Relaxed surfaces of NbV5Au2 (P-4m2)

Miller indices refer to the conventional cell with roughly a = 5.0 Å, c = 5.0 Å. A slab's termination, or an adsorbate's site, needn't be the most stable one. Unless it was free, the lattice is the bulk crystal's, which may come from another functional.

A (100) slab (6 Au, 3 Nb and 15 V atoms, net moment 0.7 μB), relaxed in r2SCAN with the first 8 atoms held:
24
Lattice="4.9808 0 0 0 4.9471 0 0 0 28.3969" pbc="T T F"
V 1.265 2.533 12.337
Au 1.277 0.066 13.587
V 3.715 1.29 13.591
V 3.715 3.789 13.582
V 1.265 2.546 14.836
Nb 0 0.088 16.06
V 2.49 0.088 16.06
Au 3.703 2.562 16.06
V 1.183 2.547 7.557
Au 1.226 0.06 8.531
V 3.707 1.371 8.62
V 3.672 3.74 8.725
V 1.271 2.524 9.872
V 2.484 0.057 11.093
Nb 4.976 0.055 11.105
Au 3.709 2.508 11.13
V 1.28 2.579 17.29
Au 1.263 0.104 18.523
V 3.746 1.322 18.541
V 3.752 3.84 18.532
V 1.194 2.577 19.861
V 2.665 0.157 20.725
Nb 0.025 0.159 21.039
Au 3.683 2.64 21.009

A (100) slab (12 Au, 6 Nb and 30 V atoms, net moment 4 μB), relaxed in r2SCAN with the first 18 atoms held:
48
Lattice="4.9808 0 0 0 9.8941 0 0 0 29.6206" pbc="T T F"
V 1.265 2.533 12.337
V 1.265 7.48 12.337
Au 1.277 0.066 13.587
V 3.715 1.29 13.591
V 3.715 3.789 13.582
Au 1.277 5.013 13.587
V 3.715 6.237 13.591
V 3.715 8.736 13.582
V 1.265 2.546 14.836
V 1.265 7.493 14.836
Nb 0 0.088 16.06
V 2.49 0.088 16.06
Au 3.703 2.562 16.06
Nb 0 5.035 16.06
V 2.49 5.035 16.06
Au 3.703 7.509 16.06
V 1.265 2.577 17.284
V 1.265 7.524 17.284
V 1.221 7.47 7.525
Au 1.248 0.007 8.571
Au 1.226 4.991 8.614
V 3.706 6.276 8.639
V 3.71 8.61 8.714
V 3.721 1.191 8.755
V 3.695 3.788 8.821
V 1.275 2.509 9.745
V 1.268 7.446 9.876
Nb 0.012 0.068 11.101
V 2.501 0.076 11.108
V 2.489 4.996 11.106
Nb 4.964 4.999 11.13
Au 3.707 7.471 11.143
Au 3.708 2.502 11.151
Au 1.265 0.103 18.51
V 3.761 3.855 18.541
Au 1.269 5.058 18.514
V 3.737 1.323 18.558
V 3.741 6.282 18.574
V 3.738 8.792 18.556
V 1.336 2.581 19.77
V 1.222 7.549 19.865
V 2.579 0.25 20.812
V 2.592 4.963 20.777
Nb 0.097 0.089 21.039
Nb 0.093 5.122 21.042
Au 3.654 7.56 21.028
Au 3.883 2.612 21.062
V 1.425 2.596 22.074

A (001) slab (6 Au, 3 Nb and 15 V atoms, net moment 3.3 μB), relaxed in r2SCAN with the first 8 atoms held:
24
Lattice="4.9471 0 0 -0.044 4.9469 0 0 0 28.4569" pbc="T T F"
Nb 0 0 12.371
Au 2.474 0 13.648
V 1.202 2.469 13.636
V 3.701 2.478 13.636
V 0 0 14.861
V 2.458 1.224 16.086
Au -0.022 2.473 16.074
V 2.445 3.723 16.086
Nb 4.902 4.941 7.505
Au 2.426 4.945 8.562
V 1.131 2.457 8.675
V 3.745 2.484 8.675
V 0.001 0.001 9.833
V 2.457 1.221 11.091
Au 4.921 2.476 11.109
V 2.441 3.736 11.079
Nb 4.901 4.941 17.345
Au 2.48 0.004 18.595
V 1.203 2.48 18.611
V 3.661 2.475 18.58
V 4.946 0.081 19.982
V 2.374 3.551 20.852
V 2.395 1.285 20.955
Au 4.853 2.53 21.097

A (102) slab (10 Au, 5 Nb and 25 V atoms, net moment 5.2 μB), relaxed in r2SCAN with the first 16 atoms held:
40
Lattice="4.9471 0 0 0.088 11.0768 0 0 0 25.305" pbc="T T F"
V 2.489 3.902 10.738
Au 2.518 8.323 11.242
V 2.458 1.716 11.839
Au 4.925 0.605 12.411
V 4.947 3.359 12.383
V 1.246 6.124 12.363
V 3.745 6.115 12.367
Nb 4.991 8.898 12.383
V 2.533 10.56 12.963
Au 2.474 3.905 13.466
V 2.502 8.374 14.063
V 1.202 1.705 14.587
V 3.701 1.697 14.591
Nb 4.947 4.479 14.607
Au 4.969 7.263 14.636
V 4.991 10.018 14.607
V 2.517 10.526 7.647
V 0.015 1.069 7.851
Au 4.997 9.394 7.898
Nb 0.133 6.603 7.96
V 1.22 3.977 8.112
V 3.784 3.95 8.055
V 2.534 8.211 8.533
Au 2.501 1.725 8.925
V 2.479 6.119 9.603
Nb 4.96 2.228 10.141
V 5 7.734 10.095
V 1.28 10.548 10.101
V 3.744 10.531 10.124
Au 4.957 5.031 10.26
V 2.487 6.146 15.18
Au 2.522 10.561 15.743
V 2.459 3.986 16.267
V 1.265 8.405 16.669
V 3.848 8.412 16.732
Nb 4.908 0.077 16.754
Au 4.934 2.888 16.877
V 4.948 5.707 16.959
V 2.486 1.753 17.184
Au 2.468 6.369 17.894

A (112) slab (12 Au, 6 Nb and 30 V atoms, net moment 3.9 μB), relaxed in r2SCAN:
48
Lattice="7.0273 0 0 0 8.5627 0 0 0 25.9399" pbc="T T F"
V 4.235 1.718 7.545
V 6.324 5.854 7.623
Au 1.701 0.616 7.866
Au 1.841 4.924 7.905
V 3.516 7.021 7.876
Nb 0.03 2.785 7.965
V 6.071 0.082 8.462
V 4.438 4.393 8.538
V 2.614 2.856 9.437
V 0.901 7.109 9.397
V 7.006 4.323 9.843
Nb 3.509 0.084 9.888
Au 5.269 2.251 10.023
Au 5.274 6.499 9.996
V 0.856 1.509 10.433
V 2.653 5.768 10.419
V 6.134 0.087 11.49
V 4.391 4.351 11.469
Au 1.755 3.612 11.917
V 3.518 1.488 11.951
Nb 0.013 5.78 11.951
Au 1.755 7.944 11.956
V 6.148 2.963 12.472
V 4.376 7.281 12.498
V 0.863 1.476 13.442
V 2.634 5.793 13.468
Au 5.268 0.812 13.984
Nb 3.526 2.976 13.989
Au 5.269 5.145 14.022
V 0.005 7.268 13.989
V 2.62 0.106 14.449
V 0.877 4.405 14.471
V 6.166 2.989 15.521
V 4.369 7.247 15.506
Au 1.761 2.257 15.944
Au 1.755 6.505 15.917
Nb 7.022 0.109 16.052
V 3.492 4.434 16.096
V 4.414 1.647 16.543
V 6.127 5.9 16.503
V 0.925 4.363 17.402
V 2.557 0.112 17.478
Au 5.355 3.832 18.034
Nb 3.543 5.971 17.974
V 0.002 1.736 18.064
Au 5.215 8.14 18.074
V 2.811 2.902 18.317
V 0.721 7.038 18.395

A (201) slab (20 Au, 10 Nb and 50 V atoms, net moment 3.3 μB), relaxed in r2SCAN with the first 22 atoms held:
80
Lattice="4.9471 0 0 0.088 22.2445 0 0 0 25.8566" pbc="T T F"
Nb 4.903 2.261 11.252
Nb 4.947 13.383 11.252
Au 4.925 8.966 11.821
Au 4.969 20.088 11.821
V 4.903 4.491 12.36
V 4.947 15.613 12.36
V 1.158 0.029 12.901
V 3.657 0.025 12.909
V 2.414 2.85 12.911
Au 2.43 5.578 12.9
V 2.445 8.399 12.935
V 3.701 11.147 12.909
V 1.202 11.152 12.901
V 2.458 13.972 12.911
Au 2.474 16.7 12.9
V 2.489 19.522 12.935
Nb 4.903 6.722 13.468
Nb 4.947 17.844 13.468
Au 4.881 2.305 14.036
Au 4.925 13.427 14.036
V 4.903 8.952 14.575
V 4.947 20.074 14.575
Au 4.815 0.248 7.391
V 4.932 6.709 8.212
V 4.995 17.801 8.18
V 2.44 5.055 8.541
Au 2.46 7.852 8.486
V 2.387 10.683 8.548
V 2.5 16.151 8.524
Au 2.522 18.937 8.484
V 2.47 21.768 8.498
V 1.2 2.235 8.637
V 3.565 2.366 8.568
V 3.63 13.425 8.598
V 1.266 13.287 8.663
Nb 4.924 9.078 8.984
Nb 4.983 20.122 9.005
Au 4.919 4.483 9.535
Au 4.977 15.58 9.519
V 4.952 11.139 10.101
V 4.907 0.009 10.162
Au 2.45 1.118 10.733
V 2.44 3.966 10.726
V 1.199 6.738 10.675
V 3.717 6.723 10.698
V 2.457 9.516 10.729
V 2.49 15.075 10.715
V 1.245 17.841 10.67
V 3.767 17.823 10.693
V 2.494 20.638 10.722
Au 2.496 12.235 10.766
V 2.399 1.724 15.15
V 1.137 4.49 15.13
V 3.66 4.469 15.139
V 2.416 7.303 15.117
Au 2.423 10.067 15.082
V 2.457 12.852 15.145
V 1.171 15.62 15.128
V 3.695 15.594 15.139
V 2.449 18.431 15.129
Au 2.472 21.192 15.051
Nb 4.863 0.08 15.725
Nb 4.909 11.224 15.654
Au 4.873 6.751 16.326
Au 4.89 17.872 16.337
V 4.837 2.29 16.782
V 4.874 13.44 16.778
V 1.213 20.046 17.126
V 1.221 8.884 17.201
V 3.626 8.957 17.209
V 3.614 20.116 17.185
V 2.397 0.603 17.334
V 2.403 6.202 17.325
V 2.42 17.333 17.348
Au 2.367 3.359 17.371
V 2.448 11.767 17.36
Au 2.387 14.504 17.361
Nb 4.844 4.454 17.712
Nb 4.864 15.569 17.735
Au 4.954 11.052 18.392

A (210) slab (20 Au, 10 Nb and 50 V atoms), relaxed in r2SCAN:
80
Lattice="4.9808 0 0 0 22.2025 0 0 0 25.8024" pbc="T T F"
Au 3.648 19.954 7.444
V 3.695 2.145 8.209
V 3.72 13.176 8.215
Au 1.246 1.123 8.428
Au 1.264 12.133 8.445
V 1.254 4.015 8.522
Nb 4.978 6.833 8.502
Nb 0.05 17.785 8.548
V 1.197 20.564 8.498
V 1.29 9.442 8.575
V 1.279 14.992 8.598
V 2.45 17.756 8.609
V 2.446 6.688 8.77
V 3.75 10.973 9.091
V 3.72 22.149 9.075
Au 3.753 4.528 9.469
Au 3.724 15.57 9.492
V 3.715 8.89 10.149
V 3.718 19.998 10.184
V 2.536 2.261 10.645
Nb 0.001 2.263 10.664
V 1.269 5.034 10.687
V 1.276 10.564 10.741
Nb 0.011 13.344 10.68
V 2.512 13.343 10.653
V 1.265 16.141 10.662
Au 1.272 18.912 10.724
V 1.274 21.677 10.705
Au 1.234 7.807 10.784
V 3.726 6.717 11.24
V 3.724 17.799 11.205
Au 3.71 0.055 11.81
Au 3.71 11.137 11.828
V 3.702 4.449 12.308
V 3.728 15.544 12.323
V 1.269 0.612 12.861
Au 1.265 3.366 12.901
V 1.269 6.119 12.941
V 2.481 8.906 12.925
Nb 4.957 8.926 12.934
V 1.274 11.7 12.89
Au 1.292 14.467 12.901
V 1.274 17.234 12.913
V 2.481 20.028 12.878
Nb 4.957 20.007 12.869
V 3.702 2.282 13.495
V 3.728 13.389 13.48
Au 3.71 6.676 13.993
Au 3.71 17.797 13.974
V 3.726 0.014 14.563
V 3.724 11.135 14.598
Au 1.234 21.127 15.019
V 1.269 1.697 15.116
Nb 0.001 4.468 15.139
V 1.274 7.256 15.098
Au 1.272 10.022 15.079
V 1.265 12.792 15.141
Nb 0.011 15.59 15.123
V 2.512 15.591 15.15
V 1.276 18.37 15.062
V 2.536 4.47 15.157
V 3.718 8.936 15.619
V 3.715 20.044 15.654
Au 3.753 2.203 16.334
Au 3.723 13.363 16.311
V 3.72 6.784 16.728
V 3.75 17.961 16.712
V 2.446 0.043 17.033
V 2.45 11.178 17.195
V 1.278 13.942 17.205
V 1.29 19.492 17.228
V 1.254 2.716 17.281
V 1.197 8.37 17.305
Nb 0.05 11.148 17.255
Nb 4.978 22.101 17.301
Au 1.246 5.608 17.375
Au 1.264 16.801 17.358
V 3.695 4.587 17.594
V 3.72 15.757 17.588
Au 3.649 8.98 18.359

A (101) slab (6 Au, 3 Nb and 15 V atoms, net moment 3.7 μB), relaxed in r2SCAN with the first 10 atoms held:
24
Lattice="4.9471 0 0 0.044 7.02 0 0 0 25.2643" pbc="T T F"
Au 4.925 2.697 10.9
Au 2.474 6.162 10.855
Nb 4.903 0.048 11.755
V 2.445 1.808 11.778
V 1.202 4.43 12.615
V 3.701 4.424 12.621
V 2.414 0.083 13.515
V 4.903 1.815 13.51
Au 2.43 2.676 14.364
Au 4.925 6.231 14.41
Au 4.933 6.304 7.446
Nb 0.212 3.471 8.249
V 2.503 5.293 8.284
V 1.202 0.965 9.169
V 3.656 1.02 9.15
V 4.941 5.228 9.92
V 2.456 3.532 9.952
V 2.435 5.296 15.305
Nb 4.906 3.57 15.358
V 3.631 0.929 16.049
V 1.082 1.021 16.084
V 2.492 3.519 17.034
V 4.845 5.56 17.073
Au 2.349 6.371 17.795

A (211) slab (12 Au, 6 Nb and 30 V atoms, net moment 3 μB), relaxed in r2SCAN with the first 16 atoms held:
48
Lattice="7.0201 0 0 -0.0167 8.6134 0 0 0 25.8855" pbc="T T F"
Nb 0.031 2.867 11.439
V 1.772 7.19 11.422
Au 4.402 2.167 11.93
V 2.683 4.285 11.939
Au 4.439 6.436 11.956
V 6.178 8.601 11.964
V 1.798 1.43 12.447
V 0.011 5.744 12.448
V 5.306 4.316 13.438
Nb 3.548 8.607 13.455
Au 0.899 7.907 13.946
V 6.217 1.412 13.955
Au 0.953 3.563 13.972
V 2.692 5.728 13.98
V 3.545 2.87 14.464
V 5.315 7.17 14.463
V 1.847 4.251 7.574
Nb 6.928 8.608 7.559
V 2.62 1.393 7.92
Au 4.489 3.506 7.934
V 6.241 5.741 7.887
Au 4.291 7.901 7.889
V 1.632 7.22 8.433
V 0.025 2.872 8.508
V 5.302 1.374 9.405
Nb 3.524 5.778 9.368
V 2.637 2.854 9.915
V 6.194 7.156 9.903
Au 0.936 0.699 9.983
Au 0.878 5.042 9.953
V 3.502 0.002 10.441
V 5.273 4.319 10.422
V 1.846 1.448 15.455
Nb 0.036 5.742 15.467
Au 4.461 0.678 15.949
Au 4.435 5.021 15.919
V 6.177 2.856 16.02
V 2.704 7.148 16.031
V 0.053 0.053 16.431
V 1.811 4.296 16.52
V 5.254 7.162 17.409
Nb 3.674 2.855 17.473
V 2.735 0.028 18
Au 1.024 2.168 17.956
V 6.246 4.336 17.982
Au 0.794 6.602 18.014
V 3.294 5.716 18.25
V 5.532 1.299 18.364

A (110) slab (6 Au, 3 Nb and 15 V atoms, net moment 3 μB), relaxed in r2SCAN:
24
Lattice="4.9808 0 0 0 7.0273 0 0 0 25.2276" pbc="T T F"
Au 1.391 1.748 7.511
V 3.881 0.853 8.26
V 1.431 6.107 8.299
Nb 4.87 3.651 9.064
V 2.427 3.499 9.273
V 1.265 0.855 10.035
V 3.718 6.132 9.998
Au 3.738 1.761 10.861
Au 1.256 5.269 10.908
V 1.27 2.627 11.701
V 3.726 4.391 11.718
Nb 0 0.027 12.614
V 2.49 0.032 12.614
V 3.711 2.627 13.526
V 1.255 4.391 13.509
Au 3.724 5.269 14.32
Au 1.242 1.761 14.366
V 3.716 0.855 15.193
V 1.263 6.132 15.23
V 2.554 3.499 15.955
Nb 0.111 3.651 16.164
V 3.55 6.107 16.928
V 1.099 0.853 16.967
Au 3.59 1.748 17.716

A (111) slab (16 Au, 8 Nb and 40 V atoms, net moment 2.7 μB), relaxed in r2SCAN:
64
Lattice="7.0273 0 0 0 12.155 0 0 0 26.2399" pbc="T T F"
V 3.541 0.119 7.586
V 0.75 1.304 7.607
V 0.97 10.536 7.58
Au 5.232 2.043 8.169
Au 1.72 7.932 8.22
Nb 3.548 10.02 8.773
V 6.128 11.609 8.843
V 2.58 2.389 8.928
Nb 7.004 4.078 8.914
V 2.714 5.451 8.907
V 6.109 8.553 8.93
Au 5.286 6.089 9.522
Au 1.766 12.053 9.642
V 0.037 1.979 10.198
V 4.375 0.43 10.257
V 4.414 3.468 10.297
V 0.886 6.442 10.315
V 3.48 8.109 10.308
V 0.88 9.532 10.294
Au 1.767 3.908 11.022
Au 5.276 10.066 11.016
V 2.645 1.451 11.726
V 6.158 4.433 11.655
Nb 3.518 5.963 11.655
V 6.147 7.567 11.68
V 2.649 10.497 11.704
Nb 7.022 12.086 11.706
Au 5.275 1.97 12.382
Au 1.76 8.013 12.429
V 0.873 2.413 13.092
V 3.521 3.981 13.115
V 0.881 5.449 13.142
V 4.394 8.52 13.097
V 0.007 9.988 13.124
V 4.387 11.556 13.147
Au 5.274 5.956 13.811
Au 1.761 11.999 13.857
V 6.159 0.363 14.514
Nb 3.508 1.883 14.534
V 6.162 3.471 14.536
V 2.633 6.402 14.559
Nb 0.004 8.006 14.584
V 2.645 9.535 14.585
Au 1.763 3.903 15.223
Au 5.281 10.061 15.218
V 4.394 4.437 15.946
V 6.993 5.86 15.932
V 4.4 7.526 15.925
V 0.9 10.501 15.943
V 0.861 1.384 15.983
V 3.55 11.99 16.042
Au 5.279 1.916 16.598
Au 1.773 7.88 16.717
V 2.595 5.416 17.31
V 6.228 8.518 17.333
Nb 3.491 9.891 17.326
V 6.094 11.58 17.312
V 2.614 2.36 17.397
Nb 0.034 3.949 17.466
Au 5.233 6.036 18.019
Au 1.719 11.926 18.071
V 4.263 0.51 18.633
V 0.028 1.695 18.654
V 4.484 3.432 18.66

A (212) slab (14 Au, 7 Nb and 35 V atoms, net moment 3.6 μB), relaxed in r2SCAN with the first 20 atoms held:
56
Lattice="7.0201 0 0 3.4719 10.519 0 0 0 25.9129" pbc="T T F"
V 6.054 8.996 11.08
Nb 6.941 2.279 11.514
Au 7.832 4.917 11.492
V 8.677 7.539 11.514
V 2.573 0.831 11.92
V 3.373 9.864 12.342
V 5.166 4.608 12.362
Au 4.261 7.233 12.36
V 2.551 3.141 12.731
Au 7.801 9.58 13.143
V 5.174 1.683 13.164
Nb 6.91 6.943 13.164
V 2.542 5.495 13.571
Au 0.758 1.378 14.011
V 6.891 4.009 13.993
V 5.135 9.271 14.013
V 9.54 7.804 14.381
Nb 3.408 1.087 14.815
Au 4.298 3.725 14.794
V 5.143 6.347 14.815
V 1.565 1.234 7.518
Au 7.753 3.812 7.475
V 6.814 6.295 7.61
V 9.579 10.158 7.95
Nb 3.471 3.528 8.247
Au 4.286 6.175 8.238
V 5.332 8.853 8.21
V 6.054 2.008 8.66
Au 7.822 8.422 9.012
V 3.427 0.538 9.066
V 8.697 5.809 9.113
V 6.014 4.359 9.484
V 1.748 2.871 9.833
Au 0.84 0.276 9.9
Nb 3.44 8.153 9.872
V 6.074 6.674 10.264
Au 4.289 2.559 10.722
V 3.377 5.171 10.681
V 8.661 10.472 10.7
V 9.548 10.158 15.217
Au 7.773 6.041 15.581
V 6.836 8.663 15.648
V 1.677 3.445 15.653
V 6.052 1.936 16.013
V 1.596 0.469 16.482
Nb 3.357 5.722 16.474
Au 4.176 8.334 16.495
V 6.058 4.327 16.767
Au 4.258 0.181 17.296
V 3.481 2.813 17.293
V 8.561 7.999 17.345
V 6.05 6.669 17.483
Au 7.762 2.531 18.034
Nb 10.298 10.48 17.975
V 8.372 5.133 18.085
V 5.897 9.18 18.313

A (221) slab (14 Au, 7 Nb and 35 V atoms, net moment 2.1 μB), relaxed in r2SCAN with the first 20 atoms held:
56
Lattice="7.0273 0 0 3.5136 10.5527 0 0 0 25.8857" pbc="T T F"
V 7.912 5.038 11.083
Au 8.784 7.623 11.078
V 9.657 10.307 11.107
Nb 3.514 3.552 11.499
V 0.884 2.067 11.915
V 6.143 7.351 11.892
Au 5.27 10.035 11.921
V 3.514 5.903 12.321
Au 5.27 1.772 12.721
V 7.912 9.74 12.727
V 6.143 4.456 12.75
Nb 3.514 8.254 13.143
V 2.629 1.5 13.535
Au 1.757 4.184 13.565
V 7.912 6.768 13.559
V 7.027 0.052 13.965
V 4.398 3.889 14.371
Au 5.27 6.474 14.365
V 6.143 9.157 14.394
Nb 7.027 2.403 14.787
V 7.026 2.185 7.645
Au 5.274 8.838 7.831
V 4.46 6.266 7.92
V 2.695 0.865 7.958
Nb 7.14 4.747 8.244
Au 5.249 0.62 8.644
V 4.457 3.361 8.562
V 9.63 8.525 8.646
V 7.042 6.952 9.036
Au 1.816 2.957 9.399
V 0.845 0.332 9.46
V 2.596 5.642 9.459
Nb 7.014 9.396 9.885
V 6.171 2.709 10.229
Au 5.266 5.336 10.299
V 4.358 7.924 10.257
V 3.519 1.172 10.666
V 4.371 0.911 15.19
V 2.645 6.224 15.164
Au 8.776 8.9 15.181
V 7.053 4.788 15.605
Au 1.727 0.592 15.97
V 2.671 3.205 16.017
V 4.348 8.571 16.01
Nb 7.067 7.121 16.437
V 6.071 0.336 16.833
V 4.358 5.621 16.787
Au 5.305 3.069 16.895
V 7.015 9.55 17.264
V 0.87 2.595 17.644
Au 1.855 5.233 17.614
V 9.602 8.049 17.647
Nb 3.599 1.298 17.903
V 6.296 5.156 18.252
V 4.452 10.222 18.348
Au 5.236 7.66 18.441
